Relaxed crystal structures

Sc3FeCo8 (R3m), relaxed in r2SCAN:
{"group": "R3m", "cell": {"a": 4.81, "c": 23.617}, "sites": [["Sc", "3a", 0, 0, 0], ["Sc", "3a", 0, 0, 0.1279], ["Sc", "3a", 0, 0, 0.5077], ["Fe", "3a", 0, 0, 0.6291], ["Co", "3a", 0, 0, 0.3152], ["Co", "3a", 0, 0, 0.8154], ["Co", "9b", 0.1657, 0.8343, 0.9005], ["Co", "9b", 0.1681, 0.8319, 0.3973]]}

FeCo11 (P-62m), relaxed in r2SCAN:
{"group": "P-62m", "cell": {"a": 4.281, "c": 8.119}, "sites": [["Fe", "1a", 0, 0, 0], ["Co", "2c", "1/3", "2/3", 0], ["Co", "1b", 0, 0, 0.5], ["Co", "2d", "1/3", "2/3", 0.5], ["Co", "6i", 0.335, 0, 0.2529]]}

FeCo11 (P-3m1), relaxed in r2SCAN:
{"group": "P-3m1", "cell": {"a": 4.979, "c": 6.101}, "sites": [["Fe", "1a", 0, 0, 0], ["Co", "3e", 0.5, 0, 0], ["Co", "2d", "1/3", "2/3", 0.3308], ["Co", "6i", 0.8319, 0.1681, 0.3359]]}

FeCo8 (P-31m), relaxed in r2SCAN:
{"group": "P-31m", "cell": {"a": 4.316, "c": 6.1}, "sites": [["Fe", "1a", 0, 0, 0], ["Co", "2c", "1/3", "2/3", 0], ["Co", "6k", 0.3349, 0, 0.3347]]}

FeCo5 (Cmmm), relaxed in r2SCAN:
{"group": "Cmmm", "cell": {"a": 3.973, "b": 11.927, "c": 2.812}, "sites": [["Fe", "2a", 0, 0, 0], ["Co", "2c", 0.5, 0, 0.5], ["Co", "4i", 0, 0.3332, 0], ["Co", "4j", 0, 0.1661, 0.5]]}

Fe3Co7 (Cmmm), relaxed in r2SCAN:
{"group": "Cmmm", "cell": {"a": 3.991, "b": 19.958, "c": 2.822}, "sites": [["Fe", "2a", 0, 0, 0], ["Fe", "4i", 0, 0.3994, 0], ["Co", "4i", 0, 0.2008, 0], ["Co", "2c", 0.5, 0, 0.5], ["Co", "4j", 0, 0.1003, 0.5], ["Co", "4j", 0, 0.3003, 0.5]]}

FeCo2 (Fmmm), relaxed in r2SCAN:
{"group": "Fmmm", "cell": {"a": 3.998, "b": 11.953, "c": 2.818}, "sites": [["Fe", "4a", 0, 0, 0], ["Co", "8h", 0, 0.3335, 0]]}

Fe7Co11 (Cmmm), relaxed in r2SCAN:
{"group": "Cmmm", "cell": {"a": 4.004, "b": 35.925, "c": 2.827}, "sites": [["Fe", "2a", 0, 0, 0], ["Fe", "4i", 0, 0.4442, 0], ["Fe", "4i", 0, 0.3328, 0], ["Fe", "4j", 0, 0.1666, 0.5], ["Co", "2c", 0.5, 0, 0.5], ["Co", "4i", 0, 0.1116, 0], ["Co", "4i", 0, 0.2222, 0], ["Co", "4j", 0, 0.0555, 0.5], ["Co", "4j", 0, 0.2777, 0.5], ["Co", "4j", 0, 0.3888, 0.5]]}

Fe7Co11 (P4/mmm), relaxed in r2SCAN:
{"group": "P4/mmm", "cell": {"a": 2.826, "c": 25.477}, "sites": [["Fe", "1a", 0, 0, 0], ["Co", "2h", 0.5, 0.5, 0.0551], ["Co", "2g", 0, 0, 0.1113], ["Fe", "2h", 0.5, 0.5, 0.166], ["Co", "2g", 0, 0, 0.2221], ["Fe", "2h", 0.5, 0.5, 0.2782], ["Co", "2g", 0, 0, 0.3328], ["Co", "2h", 0.5, 0.5, 0.3893], ["Fe", "2g", 0, 0, 0.4439], ["Co", "1d", 0.5, 0.5, 0.5]]}

Fe3Co7 (R-3m), relaxed in r2SCAN:
{"group": "R-3m", "cell": {"a": 3.992, "c": 24.426}, "sites": [["Fe", "3a", 0, 0, 0], ["Fe", "6c", 0, 0, 0.2004], ["Co", "6c", 0, 0, 0.4001], ["Co", "6c", 0, 0, 0.1001], ["Co", "6c", 0, 0, 0.3001], ["Co", "3b", 0, 0, 0.5]]}
